Relaxed structures from a DFT study of these cases:
- MoCl5 adsorbed on a full inhibitor layer of butanethiol (bound by BuSH + OH* → C4H9S* + H2O; 4.1 per nm²) on amorphous MoO3 with 4.1 OH per nm² (a model of molybdenum's native oxide)
- the reaction [C4H9S]* + MoCl5 → Cl* + [C4H9S]MoCl4 at a full inhibitor layer of butanethiol (bound by BuSH + OH* → C4H9S* + H2O; 4.1 per nm²) on amorphous MoO3 with 4.1 OH per nm² (a model of molybdenum's native oxide)
- the reaction MoCl5 → MoCl4* + Cl* at a full inhibitor layer of butanethiol (bound by BuSH + OH* → C4H9S* + H2O; 4.1 per nm²) on amorphous MoO3 with 4.1 OH per nm² (a model of molybdenum's native oxide)
- MoCl5 adsorbed on a full inhibitor layer of butanethiol (bound by BuSH + OH* → C4H9S* + H2O; 4.1 per nm²), less one molecule per cell, on amorphous MoO3 with 4.1 OH per nm² (a model of molybdenum's native oxide)
- the reaction O-H* + MoCl5 → O-MoCl4* + HCl at a full inhibitor layer of butanethiol (bound by BuSH + OH* → C4H9S* + H2O; 4.1 per nm²), less one molecule per cell, on amorphous MoO3 with 4.1 OH per nm² (a model of molybdenum's native oxide)
- the reaction [C4H9S]* + MoCl5 → Cl* + [C4H9S]MoCl4 at a full inhibitor layer of butanethiol (bound by BuSH + OH* → C4H9S* + H2O; 4.1 per nm²), less one molecule per cell, on amorphous MoO3 with 4.1 OH per nm² (a model of molybdenum's native oxide)
- the reaction MoCl5 → MoCl4* + Cl* at a full inhibitor layer of butanethiol (bound by BuSH + OH* → C4H9S* + H2O; 4.1 per nm²), less one molecule per cell, on amorphous MoO3 with 4.1 OH per nm² (a model of molybdenum's native oxide)

They can include metastable forms and reference structures, such as a clean host or a free molecule. Learned potentials proposed many of the starting structures, and made any amorphous part.

A slab (C24Cl5H54Mo25O69S6, net moment 1 μB), relaxed in r2SCAN+rVV10 with the first 43 atoms held:
183
Lattice="13 0 0 -6.5 11.2583 0 0 0 32.5" pbc="T T F"
O -2.151 4.494 6
O -0.95 9.185 7.229
O 8.567 1.091 7.396
Mo -2.117 4.834 7.626
O -1.539 6.527 7.747
O 6.435 5.624 7.984
O 9.152 5.327 8.115
O -0.499 4.087 8.322
O 10.257 3.019 8.43
O 5.813 8.746 8.506
O 2.169 2.164 8.592
O 3.189 4.625 8.637
Mo -1.074 8.255 8.609
O 0.763 7.199 8.722
Mo 8.963 1.84 8.828
O 2.924 8.847 8.979
O 7.749 3.328 9.081
Mo 7.602 5.463 9.164
O -2.623 8.65 9.317
O 4.824 2.537 9.488
Mo 2.947 3.269 9.6
O 0.022 9.267 9.84
O 9.829 0.616 9.915
O -0.38 1.605 9.937
O 7.693 7.056 9.885
Mo 1.635 8.255 9.87
Mo -0.291 3.282 9.985
O -5.095 9.765 10.029
O 7.378 1.193 10.089
Mo 6.277 8.704 10.109
O -2.503 11.09 10.23
Mo 6.331 2.698 10.397
O 1.331 3.843 10.587
O 6.424 4.612 10.554
O -1.199 6.78 10.633
O 5.244 7.024 10.683
O 5.21 9.742 10.908
Mo -3.538 9.984 10.949
O 9.081 5.018 10.977
O -1.529 3.874 11.064
O 2.178 7.141 11.236
O 3.85 4.557 11.278
O 2.118 9.838 11.312
O 3.037 2.068 11.513
Mo 9.006 0.252 11.624
O 9.063 2.463 11.736
Mo 4.89 5.774 11.891
O -2.721 8.583 11.933
O 5.966 2.459 12.057
Mo 9.663 4.058 12.301
Mo -1.513 7.235 12.254
O 7.318 8.293 12.387
O -4.079 10.874 12.375
O 10.295 0.209 12.689
O 7.49 0.502 12.802
O 0.139 7.745 12.76
O 0.765 1.869 12.918
O 6.144 5.141 13.046
O -2.128 5.748 12.957
O 3.919 6.669 13.096
Mo 2.693 1.624 13.157
Mo 1.957 7.126 13.227
O 11.098 3.09 13.517
O 4.547 0.819 13.643
O 8.607 4.434 13.638
Mo 6.275 1.219 13.954
O 3.098 3.016 14.01
O 1.491 5.708 14.015
Mo 7.15 8.436 14.103
Mo -0.536 2.181 14.191
O -1.932 8.121 14.347
O 2.205 8.358 14.359
O 5.648 9.347 14.411
O 6.597 2.904 14.601
O 6.994 6.793 14.804
O 1.942 0.625 14.932
Mo 6.673 4.813 14.889
O -4.424 9.116 14.919
O 11.893 0.706 15.014
O 6.643 0.332 15.339
O 0.201 3.138 15.362
O 3.068 10.792 15.518
O 5.192 4.899 15.645
Mo 4.616 10.315 15.928
Mo -2.437 8.274 15.988
O 7.804 4.801 16.311
O -3.306 6.628 16.272
H 3.161 5.75 16.396
S -2.248 10.739 16.41
Mo -4.755 11.056 16.514
S 4.244 8.118 16.618
O 6.63 10.297 16.614
H 1.87 8.255 16.685
H 1.522 5.358 16.79
H 7.315 2.299 16.872
S 9.657 2.684 16.867
O -1.038 8.042 16.907
S -1.131 4.989 17.072
Mo 9.561 4.985 17.217
C 2.502 5.535 17.241
H 2.967 3.413 17.294
H 8.238 0.943 17.516
C 2.625 8.082 17.456
C 8.099 2.025 17.58
H 7.727 6.998 17.551
O 1.689 1.02 17.677
H -0.992 2.756 17.801
H 0.578 3.557 17.788
H 6.657 8.362 17.756
H -0.402 10.953 17.825
C 3.022 4.289 17.944
S -4.073 9.027 17.934
C -0.456 3.662 18.112
H 2.61 8.933 18.147
C -1.459 10.813 18.072
S 4.185 11.1 18.09
H 4.068 4.43 18.235
C 2.443 6.75 18.167
C 7.542 7.88 18.165
H -1.572 9.838 18.54
H 4.766 1.637 18.575
H 1.478 6.787 18.691
H 2.458 4.069 18.857
O 9.214 5.118 18.854
H 3.207 6.658 18.947
H 3.422 0.61 19.013
C 4.511 0.649 18.975
C 7.744 2.466 18.988
H 7.556 3.542 19.006
H 5.309 9.235 18.972
H 6.319 10.681 19.081
H 6.787 1.996 19.23
H 6.454 5.594 19.19
H 5.304 6.903 19.302
C 5.313 10.294 19.252
C -0.556 3.852 19.612
C 7.344 7.499 19.623
H 9.761 2.419 19.73
C 6.208 6.493 19.767
Cl -1.46 7.399 19.822
H -0.517 1.733 19.917
H -1.597 4.022 19.909
H 0.012 4.737 19.918
H 8.266 7.075 20.029
C 8.765 2.108 20.061
H 1.049 2.488 20.059
H 8.808 1.019 20.169
H 7.129 8.396 20.215
C -0.007 2.614 20.32
H 6.132 0.384 20.4
C 5.039 0.477 20.398
H 2.794 9.915 20.426
C 4.86 10.467 20.696
H 3.847 8.578 20.844
H -1.848 10.791 20.794
H 11.168 0.265 20.913
H 5 2.578 20.939
C 3.64 9.632 21.063
C 5.929 6.127 21.217
C 4.607 1.624 21.301
H 3.518 1.706 21.326
H 8.469 3.847 21.311
H 5.108 5.412 21.298
H 5.7 10.174 21.338
C 8.441 2.758 21.399
H 7.444 2.476 21.746
H 6.811 5.684 21.685
C -0.178 2.672 21.83
H 5.66 7.013 21.799
Cl 0.893 6.67 21.969
Mo -1.264 7.528 22.009
H -1.235 2.75 22.1
H 9.157 2.467 22.171
H 4.957 1.481 22.325
H 0.224 1.778 22.311
H 0.331 3.541 22.251
Cl -3.382 8.421 22.258
C 3.262 9.793 22.528
H 2.983 10.828 22.747
H 2.42 9.153 22.794
Cl -0.451 9.339 23.064
Cl -1.926 5.731 23.172
H 4.101 9.532 23.177

A slab (C24Cl5H54Mo25O69S6, net moment 1 μB), relaxed in r2SCAN+rVV10 with the first 43 atoms held:
183
Lattice="13 0 0 -6.5 11.2583 0 0 0 32.5" pbc="T T F"
O -2.151 4.494 6
O -0.95 9.185 7.229
O 8.567 1.091 7.396
Mo -2.117 4.834 7.626
O -1.539 6.527 7.747
O 6.435 5.624 7.984
O 9.152 5.327 8.115
O -0.499 4.087 8.322
O 10.257 3.019 8.43
O 5.813 8.746 8.506
O 2.169 2.164 8.592
O 3.189 4.625 8.637
Mo -1.074 8.255 8.609
O 0.763 7.199 8.722
Mo 8.963 1.84 8.828
O 2.924 8.847 8.979
O 7.749 3.328 9.081
Mo 7.602 5.463 9.164
O -2.623 8.65 9.317
O 4.824 2.537 9.488
Mo 2.947 3.269 9.6
O 0.022 9.267 9.84
O 9.829 0.616 9.915
O -0.38 1.605 9.937
O 7.693 7.056 9.885
Mo 1.635 8.255 9.87
Mo -0.291 3.282 9.985
O -5.095 9.765 10.029
O 7.378 1.193 10.089
Mo 6.277 8.704 10.109
O -2.503 11.09 10.23
Mo 6.331 2.698 10.397
O 1.331 3.843 10.587
O 6.424 4.612 10.554
O -1.199 6.78 10.633
O 5.244 7.024 10.683
O 5.21 9.742 10.908
Mo -3.538 9.984 10.949
O 9.081 5.018 10.977
O -1.529 3.874 11.064
O 2.178 7.141 11.236
O 3.85 4.557 11.278
O 2.118 9.838 11.312
O 3.033 2.071 11.514
Mo 9.002 0.252 11.624
O 9.063 2.464 11.734
Mo 4.892 5.772 11.891
O -2.717 8.587 11.938
O 5.966 2.459 12.056
Mo 9.667 4.057 12.297
Mo -1.511 7.237 12.254
O 7.333 8.289 12.372
O -4.08 10.878 12.372
O 10.292 0.21 12.688
O 7.488 0.501 12.805
O 0.142 7.744 12.757
O 0.758 1.883 12.915
O 6.146 5.144 13.046
O -2.128 5.751 12.96
O 3.915 6.659 13.1
Mo 2.685 1.629 13.157
Mo 1.95 7.093 13.224
O 11.096 3.082 13.516
O 4.543 0.829 13.644
O 8.611 4.434 13.636
Mo 6.273 1.221 13.957
O 3.093 3.018 14.013
O 1.467 5.652 13.958
Mo 7.163 8.435 14.087
Mo -0.544 2.167 14.194
O -1.912 8.139 14.36
O 2.18 8.289 14.398
O 5.644 9.324 14.38
O 6.611 2.903 14.599
O 7.031 6.791 14.795
O 1.91 0.634 14.922
Mo 6.709 4.815 14.884
O -4.418 9.132 14.896
O 11.888 0.676 14.993
O 6.633 0.335 15.344
O 0.178 3.114 15.383
O 3.058 10.755 15.512
O 5.233 4.904 15.652
Mo 4.613 10.284 15.906
Mo -2.405 8.296 16.004
O 7.85 4.796 16.3
H 3.153 5.751 16.27
O -3.257 6.64 16.289
S -2.275 10.767 16.388
Mo -4.781 11.038 16.491
S 4.271 8.085 16.596
O 6.624 10.24 16.584
H 1.518 5.358 16.68
H 1.898 8.246 16.714
S 9.743 2.694 16.828
H 7.407 2.284 16.866
O -1 8.097 16.922
H 2.955 3.378 17.04
S -1.081 5.017 17.109
C 2.51 5.5 17.116
Mo 9.602 4.986 17.212
H 8.354 0.919 17.447
C 8.21 1.997 17.549
C 2.668 8.029 17.459
H 7.772 6.961 17.574
O 1.627 0.983 17.673
C 3.029 4.214 17.739
H 0.595 3.527 17.786
H 6.676 8.305 17.754
H -1.004 2.795 17.891
S -4.067 9.024 17.91
H -0.476 10.845 17.894
H 4.081 4.327 18.021
C -0.419 3.686 18.15
C 2.491 6.665 18.106
C -1.55 10.966 18.064
S 4.209 11.069 18.074
H 5.18 1.847 18.203
C 7.574 7.852 18.169
H 2.677 8.847 18.19
H 3.554 1.29 18.501
H 2.479 3.946 18.648
C 4.601 1.051 18.683
H 1.541 6.683 18.657
H -1.896 10.144 18.691
O 9.236 5.094 18.847
H 3.278 6.524 18.856
H 5.397 9.233 18.929
C 7.873 2.393 18.974
H 7.592 3.449 19.009
H 6.354 10.714 19.063
H 6.972 1.835 19.236
C 5.363 10.286 19.226
H 6.508 5.585 19.304
H 5.36 6.901 19.374
C -0.446 3.925 19.648
C 7.405 7.508 19.64
H 9.88 2.57 19.736
Cl -1.309 7.369 19.743
C 6.271 6.51 19.842
H 0.212 4.762 19.905
C 8.93 2.114 20.033
H 1.014 2.389 20.036
H -1.455 4.2 19.976
H 8.334 7.091 20.039
H 9.108 1.036 20.088
H -0.643 1.839 20.079
C 4.824 1.039 20.194
H 7.204 8.421 20.211
H 5.835 0.689 20.432
C 0.011 2.665 20.38
H 5.267 3.153 20.403
H 2.832 9.883 20.45
H 4.149 0.3 20.639
H 3.565 2.749 20.621
H 3.9 8.517 20.717
C 4.912 10.41 20.676
C 4.584 2.406 20.818
H 11.215 0.198 20.932
C 3.703 9.551 21.027
H 8.316 3.718 21.346
C 6.019 6.214 21.314
H 5.76 10.102 21.301
C 8.5 2.642 21.394
H 5.2 5.504 21.446
H 7.578 2.16 21.73
H 6.91 5.795 21.786
H 4.73 2.382 21.899
C -0.009 2.826 21.892
H 5.761 7.128 21.856
Mo -1.542 7.65 21.891
Cl -0.28 9.571 22.092
H 9.264 2.468 22.154
H -1.008 3.095 22.245
H 0.672 3.617 22.212
Cl -2.86 5.809 22.302
H 0.291 1.904 22.395
Cl -3.323 8.909 22.492
C 3.386 9.594 22.514
H 2.545 8.947 22.763
H 3.128 10.609 22.829
H 4.247 9.272 23.105
Cl 0.028 6.65 23.175

A slab (C24Cl5H54Mo25O69S6, net moment 1 μB), relaxed in r2SCAN+rVV10 with the first 43 atoms held:
183
Lattice="13 0 0 -6.5 11.2583 0 0 0 32.5" pbc="T T F"
O -2.151 4.494 6
O -0.95 9.185 7.229
O 8.567 1.091 7.396
Mo -2.117 4.834 7.626
O -1.539 6.527 7.747
O 6.435 5.624 7.984
O 9.152 5.327 8.115
O -0.499 4.087 8.322
O 10.257 3.019 8.43
O 5.813 8.746 8.506
O 2.169 2.164 8.592
O 3.189 4.625 8.637
Mo -1.074 8.255 8.609
O 0.763 7.199 8.722
Mo 8.963 1.84 8.828
O 2.924 8.847 8.979
O 7.749 3.328 9.081
Mo 7.602 5.463 9.164
O -2.623 8.65 9.317
O 4.824 2.537 9.488
Mo 2.947 3.269 9.6
O 0.022 9.267 9.84
O 9.829 0.616 9.915
O -0.38 1.605 9.937
O 7.693 7.056 9.885
Mo 1.635 8.255 9.87
Mo -0.291 3.282 9.985
O -5.095 9.765 10.029
O 7.378 1.193 10.089
Mo 6.277 8.704 10.109
O -2.503 11.09 10.23
Mo 6.331 2.698 10.397
O 1.331 3.843 10.587
O 6.424 4.612 10.554
O -1.199 6.78 10.633
O 5.244 7.024 10.683
O 5.21 9.742 10.908
Mo -3.538 9.984 10.949
O 9.081 5.018 10.977
O -1.529 3.874 11.064
O 2.178 7.141 11.236
O 3.85 4.557 11.278
O 2.118 9.838 11.312
O 3.03 2.067 11.512
Mo 9.004 0.253 11.623
O 9.063 2.462 11.73
Mo 4.892 5.772 11.891
O -2.712 8.589 11.937
O 5.964 2.461 12.057
Mo 9.663 4.056 12.299
Mo -1.512 7.234 12.255
O 7.352 8.294 12.375
O -4.079 10.875 12.374
O 10.292 0.209 12.689
O 7.487 0.506 12.799
O 0.143 7.733 12.759
O 0.76 1.872 12.934
O -2.134 5.749 12.958
O 6.142 5.143 13.051
O 3.916 6.664 13.095
Mo 2.688 1.626 13.158
Mo 1.947 7.082 13.224
O 11.093 3.08 13.517
O 4.545 0.818 13.642
O 8.604 4.426 13.635
O 1.478 5.629 13.948
Mo 6.271 1.223 13.951
O 3.106 3.017 14.006
Mo 7.193 8.431 14.092
Mo -0.555 2.159 14.2
O -1.909 8.128 14.353
O 2.172 8.262 14.414
O 5.701 9.346 14.406
O 6.581 2.91 14.604
O 7.039 6.786 14.793
O 1.945 0.63 14.936
Mo 6.685 4.816 14.892
O -4.395 9.124 14.922
O 11.872 0.667 14.995
O 6.648 0.338 15.334
O 0.16 3.1 15.398
O 3.077 10.713 15.522
O 5.205 4.932 15.652
Mo 4.638 10.275 15.935
Mo -2.436 8.293 15.987
O 7.83 4.789 16.308
H 2.11 6.159 16.309
O -3.309 6.649 16.267
S -2.24 10.761 16.414
S 4.331 8.029 16.498
Mo -4.746 11.087 16.529
O 6.635 10.334 16.639
H 7.407 2.32 16.797
S 9.749 2.7 16.896
O -1.051 8.059 16.929
H 2.039 8.585 16.851
S -1.11 5.058 17.07
Mo 9.581 5.004 17.217
C 2.218 6.481 17.347
C 2.73 7.915 17.363
H 8.296 0.949 17.455
C 8.161 2.031 17.53
H 7.738 7.018 17.613
O 1.708 1.063 17.679
H -0.755 2.84 17.755
H 2.842 4.47 17.777
H 1.201 6.507 17.762
H 6.667 8.382 17.813
H -0.39 11.018 17.82
H 0.686 3.836 17.94
H 4.127 5.637 17.879
S -4.059 9.059 17.934
C 3.071 5.482 18.126
C -1.441 10.844 18.071
S 4.127 10.98 18.097
C -0.385 3.794 18.151
C 7.563 7.912 18.212
H 2.899 8.304 18.377
H -1.522 9.86 18.528
H 4.715 1.652 18.594
C 7.751 2.454 18.929
O 9.225 5.146 18.853
H 3.418 0.572 19.048
C 4.504 0.653 18.992
H 7.584 3.533 18.959
H 6.774 2.001 19.12
H 5.399 9.253 19.068
H 6.297 10.774 19.082
C 5.324 10.322 19.283
H 6.506 5.655 19.377
H 5.361 6.967 19.545
C -0.674 3.904 19.634
C 2.864 5.562 19.632
H 9.737 2.323 19.735
C 7.424 7.573 19.686
H -1.754 3.898 19.811
H -0.338 1.805 19.912
H 1.829 5.328 19.895
C 6.304 6.573 19.941
Cl -1.462 7.524 19.92
C 8.718 2.056 20.037
H -0.299 4.855 20.025
H 3.074 6.561 20.025
H 8.713 0.965 20.146
H 8.366 7.162 20.058
H 1.067 2.79 20.237
H 3.508 4.859 20.166
H 7.243 8.49 20.258
H 6.156 0.436 20.391
C 5.06 0.493 20.405
C -0.018 2.743 20.379
H 2.843 9.847 20.433
C 4.86 10.547 20.717
H -1.79 10.794 20.804
H 11.114 0.344 20.873
H 4.972 2.588 20.964
H 3.962 8.618 20.993
C 3.68 9.671 21.119
C 4.605 1.621 21.32
H 8.456 3.81 21.271
H 3.514 1.674 21.354
C 8.382 2.723 21.362
C 6.16 6.259 21.424
H 5.71 10.332 21.376
H 5.376 5.523 21.608
H 7.364 2.484 21.682
H 7.096 5.865 21.829
C -0.358 2.736 21.862
H -1.439 2.671 22.013
H 5.914 7.16 21.992
Mo -1.443 7.619 22.111
H 9.061 2.406 22.156
H 4.965 1.479 22.341
H -0.014 3.652 22.348
Cl 0.614 6.591 22.348
Cl -3.476 8.698 22.288
H 0.103 1.889 22.373
C 3.235 9.919 22.552
H 2.884 10.947 22.678
H 2.422 9.25 22.837
Cl -2.377 5.844 23.126
Cl -0.544 9.392 23.182
H 4.06 9.763 23.251

A slab (C24H54Mo24O69S6), relaxed in r2SCAN+rVV10 with the first 43 atoms held:
177
Lattice="13 0 0 -6.5 11.2583 0 0 0 30" pbc="T T F"
O -2.151 4.494 6
O -0.95 9.185 7.229
O 8.567 1.091 7.396
Mo -2.117 4.834 7.626
O -1.539 6.527 7.747
O 6.435 5.624 7.984
O 9.152 5.327 8.115
O -0.499 4.087 8.322
O 10.257 3.019 8.43
O 5.813 8.746 8.506
O 2.169 2.164 8.592
O 3.189 4.625 8.637
Mo -1.074 8.255 8.609
O 0.763 7.199 8.722
Mo 8.963 1.84 8.828
O 2.924 8.847 8.979
O 7.749 3.328 9.081
Mo 7.602 5.463 9.164
O -2.623 8.65 9.317
O 4.824 2.537 9.488
Mo 2.947 3.269 9.6
O 0.022 9.267 9.84
O 9.829 0.616 9.915
O -0.38 1.605 9.937
O 7.693 7.056 9.885
Mo 1.635 8.255 9.87
Mo -0.291 3.282 9.985
O -5.095 9.765 10.029
O 7.378 1.193 10.089
Mo 6.277 8.704 10.109
O -2.503 11.09 10.23
Mo 6.331 2.698 10.397
O 1.331 3.843 10.587
O 6.424 4.612 10.554
O -1.199 6.78 10.633
O 5.244 7.024 10.683
O 5.21 9.742 10.908
Mo -3.538 9.984 10.949
O 9.081 5.018 10.977
O -1.529 3.874 11.064
O 2.178 7.141 11.236
O 3.85 4.557 11.278
O 2.118 9.838 11.312
O 3.04 2.071 11.514
Mo 9.002 0.252 11.622
O 9.071 2.463 11.739
Mo 4.892 5.771 11.89
O -2.701 8.601 11.949
O 5.972 2.459 12.058
Mo 9.668 4.06 12.298
Mo -1.51 7.238 12.255
O 7.368 8.288 12.35
O -4.079 10.883 12.37
O 10.299 0.206 12.676
O 7.497 0.507 12.818
O 0.145 7.735 12.755
O 0.77 1.901 12.92
O 6.15 5.145 13.038
O -2.137 5.755 12.957
O 3.907 6.643 13.104
Mo 2.697 1.634 13.16
Mo 1.931 7.022 13.216
O 11.106 3.108 13.535
O 8.606 4.424 13.635
O 4.554 0.827 13.652
O 1.43 5.54 13.85
Mo 6.282 1.223 13.972
O 3.117 3.024 14.008
Mo 7.187 8.432 14.065
Mo -0.54 2.172 14.193
O 5.665 9.324 14.345
O -1.893 8.115 14.39
O 2.129 8.146 14.464
O 6.603 2.908 14.611
O 7.052 6.793 14.775
O 1.924 0.649 14.925
O 11.851 0.67 14.938
Mo 6.709 4.816 14.877
O -4.414 9.143 14.891
O 6.643 0.342 15.363
O 0.175 3.07 15.425
O 3.03 10.662 15.419
O 5.23 4.936 15.636
Mo 4.6 10.267 15.832
Mo -2.411 8.264 16.03
H 3.074 5.77 16.151
O 7.837 4.798 16.298
O -3.3 6.624 16.275
S -2.267 10.732 16.382
S 4.289 8.062 16.538
Mo -4.773 11.043 16.49
H 1.435 5.406 16.589
O 6.604 10.307 16.569
H 1.927 8.302 16.716
H 2.824 3.382 16.858
C 2.441 5.512 17.004
O -1.037 8.041 16.982
S 9.593 2.683 17.137
S -1.156 4.952 17.099
H 7.685 1.32 17.291
Mo 9.546 5.016 17.277
C 2.703 8.024 17.432
H 7.693 6.984 17.538
C 2.939 4.195 17.577
O 1.693 0.974 17.693
H 6.62 8.346 17.698
H 7.31 2.965 17.813
H 0.5 3.458 17.799
H 4 4.272 17.836
C 8.022 2.144 17.927
S -4.109 9.018 17.905
H -0.509 10.715 17.943
C 2.476 6.646 18.03
S 4.111 11.091 17.957
H -1.113 2.809 18.102
C 7.501 7.878 18.132
C -1.571 10.943 18.065
H 3.747 1.489 18.232
C -0.477 3.696 18.217
H 2.761 8.81 18.195
H 5.468 1.763 18.264
H 2.402 3.919 18.491
C 4.685 1.085 18.613
H 1.529 6.686 18.584
H -2.01 10.185 18.713
H 3.259 6.445 18.77
O 9.168 5.251 18.894
H 5.711 9.622 18.89
H 12.745 0.041 19.003
H 6.43 5.6 19.161
C 5.393 10.632 19.151
H 5.259 6.893 19.259
H 8.787 0.833 19.449
C 8.116 1.691 19.379
H 7.123 1.315 19.641
C 7.282 7.525 19.594
C -0.379 4.115 19.671
C 6.164 6.497 19.733
H 0.285 4.982 19.758
H -1.359 4.429 20.044
H 8.205 7.132 20.028
C 4.607 1.078 20.139
H 1.091 2.592 20.073
H 9.551 3.068 20.201
H 7.028 8.429 20.161
H 3.737 3.054 20.319
H 7.9 3.629 20.3
H 2.902 9.845 20.335
H 3.702 0.535 20.433
C 8.527 2.738 20.402
H 5.493 3.033 20.446
H -0.548 2.132 20.474
C 0.162 2.965 20.519
H 4.168 8.646 20.502
H 5.447 0.515 20.562
C 4.875 10.672 20.582
C 4.583 2.487 20.714
H 10.985 0.41 20.82
C 3.82 9.613 20.885
C 5.882 6.129 21.182
H 5.74 10.518 21.239
H 5.052 5.424 21.261
H 6.758 5.67 21.647
C 8.422 2.195 21.821
H 4.507 2.479 21.803
H 5.624 7.015 21.769
H 9.049 1.308 21.948
C 0.398 3.367 21.967
H 1.136 4.171 22.032
H 7.394 1.905 22.055
H -0.524 3.727 22.431
C 3.516 9.497 22.371
H 0.766 2.528 22.56
H 8.737 2.935 22.559
H 2.756 8.738 22.564
H 3.15 10.444 22.776
H 4.412 9.224 22.934

A slab (C24H54Mo24O69S6), relaxed in r2SCAN+rVV10 with the first 43 atoms held:
177
Lattice="13 0 0 -6.5 11.2583 0 0 0 30" pbc="T T F"
O -2.151 4.494 6
O -0.95 9.185 7.229
O 8.567 1.091 7.396
Mo -2.117 4.834 7.626
O -1.539 6.527 7.747
O 6.435 5.624 7.984
O 9.152 5.327 8.115
O -0.499 4.087 8.322
O 10.257 3.019 8.43
O 5.813 8.746 8.506
O 2.169 2.164 8.592
O 3.189 4.625 8.637
Mo -1.074 8.255 8.609
O 0.763 7.199 8.722
Mo 8.963 1.84 8.828
O 2.924 8.847 8.979
O 7.749 3.328 9.081
Mo 7.602 5.463 9.164
O -2.623 8.65 9.317
O 4.824 2.537 9.488
Mo 2.947 3.269 9.6
O 0.022 9.267 9.84
O 9.829 0.616 9.915
O -0.38 1.605 9.937
O 7.693 7.056 9.885
Mo 1.635 8.255 9.87
Mo -0.291 3.282 9.985
O -5.095 9.765 10.029
O 7.378 1.193 10.089
Mo 6.277 8.704 10.109
O -2.503 11.09 10.23
Mo 6.331 2.698 10.397
O 1.331 3.843 10.587
O 6.424 4.612 10.554
O -1.199 6.78 10.633
O 5.244 7.024 10.683
O 5.21 9.742 10.908
Mo -3.538 9.984 10.949
O 9.081 5.018 10.977
O -1.529 3.874 11.064
O 2.178 7.141 11.236
O 3.85 4.557 11.278
O 2.118 9.838 11.312
O 3.04 2.069 11.52
Mo 9.005 0.252 11.625
O 9.063 2.464 11.739
Mo 4.889 5.774 11.891
O -2.719 8.586 11.94
O 5.967 2.457 12.056
Mo 9.664 4.059 12.302
Mo -1.511 7.239 12.254
O 7.326 8.291 12.377
O -4.08 10.874 12.374
O 10.298 0.208 12.686
O 7.492 0.502 12.807
O 0.141 7.753 12.753
O 0.767 1.863 12.919
O 6.144 5.14 13.041
O -2.129 5.754 12.959
O 3.919 6.669 13.097
Mo 2.697 1.622 13.163
Mo 1.96 7.142 13.222
O 11.103 3.099 13.518
O 8.61 4.437 13.64
O 4.547 0.823 13.651
Mo 6.278 1.22 13.96
O 3.091 3.016 14.019
O 1.489 5.741 14.038
Mo 7.151 8.438 14.092
Mo -0.532 2.185 14.19
O 2.213 8.396 14.327
O -1.91 8.133 14.37
O 5.649 9.357 14.388
O 6.6 2.905 14.601
O 6.985 6.798 14.799
O 1.944 0.618 14.941
Mo 6.673 4.818 14.886
O -4.427 9.116 14.909
O 11.895 0.712 15.013
O 6.643 0.335 15.345
O 0.212 3.138 15.36
O 3.068 10.798 15.476
O 5.188 4.899 15.637
Mo 4.609 10.312 15.898
Mo -2.431 8.275 16.008
O 7.796 4.809 16.311
H 3.148 5.734 16.332
O -3.314 6.628 16.255
S -2.254 10.736 16.438
Mo -4.77 11.046 16.518
S 4.232 8.114 16.583
H 1.855 8.226 16.606
O 6.614 10.286 16.606
H 1.517 5.319 16.728
S 9.645 2.69 16.849
H 7.298 2.318 16.873
O -1.052 8.029 16.949
S -1.135 4.987 17.047
H 2.979 3.396 17.23
Mo 9.563 4.992 17.208
C 2.494 5.512 17.178
C 2.598 8.062 17.39
H 8.219 0.956 17.507
H 7.706 6.994 17.524
C 8.089 2.039 17.571
O 1.663 1.006 17.687
H 6.634 8.356 17.723
H -1.009 2.764 17.818
H 0.565 3.555 17.786
C 3.033 4.273 17.88
S -4.097 9.018 17.93
H -0.42 10.864 17.884
C -0.469 3.675 18.107
C 2.415 6.729 18.101
C 7.514 7.872 18.14
H 2.56 8.915 18.078
C -1.488 10.806 18.111
S 4.163 11.101 18.059
H 4.081 4.422 18.159
H 4.858 1.666 18.487
H 1.442 6.763 18.606
H -1.681 9.862 18.618
H 2.479 4.046 18.798
O 9.222 5.122 18.847
C 4.533 0.723 18.94
H 3.443 0.757 18.946
H 3.17 6.643 18.891
C 7.75 2.483 18.982
H 7.559 3.558 18.999
H 5.216 9.196 18.951
H 6.427 5.57 19.118
H 6.25 10.621 19.132
H 6.799 2.009 19.234
H 5.271 6.875 19.189
C 5.228 10.252 19.248
C -0.567 3.905 19.602
C 7.292 7.478 19.592
H 9.771 2.464 19.715
C 6.155 6.466 19.69
H -1.605 4.099 19.892
H 0.01 4.793 19.881
H -0.606 1.804 20.013
C 8.781 2.131 20.045
H 0.997 2.492 20.036
H 8.207 7.052 20.013
H 8.843 1.042 20.14
H 7.055 8.367 20.186
H 2.653 9.99 20.193
C -0.037 2.68 20.343
H 6.095 0.487 20.434
C 5.008 0.622 20.389
H 3.563 8.596 20.739
C 4.705 10.414 20.67
H 5.081 2.751 20.803
H -1.924 10.978 20.836
H 11.074 0.218 20.906
C 3.402 9.665 20.924
H 3.517 2.007 21.127
C 5.812 6.089 21.123
C 4.597 1.85 21.19
H 4.979 5.384 21.16
H 8.44 3.849 21.311
C 8.448 2.759 21.391
H 5.477 10.042 21.355
H 6.666 5.625 21.624
H 7.464 2.442 21.744
H 5.528 6.971 21.703
C -0.124 2.82 21.855
H 4.86 1.755 22.245
H 9.18 2.484 22.154
H -1.16 2.958 22.178
H 0.446 3.685 22.203
C 2.868 9.881 22.332
H 0.271 1.938 22.361
H 1.933 9.344 22.492
H 2.681 10.943 22.514
H 3.583 9.539 23.084
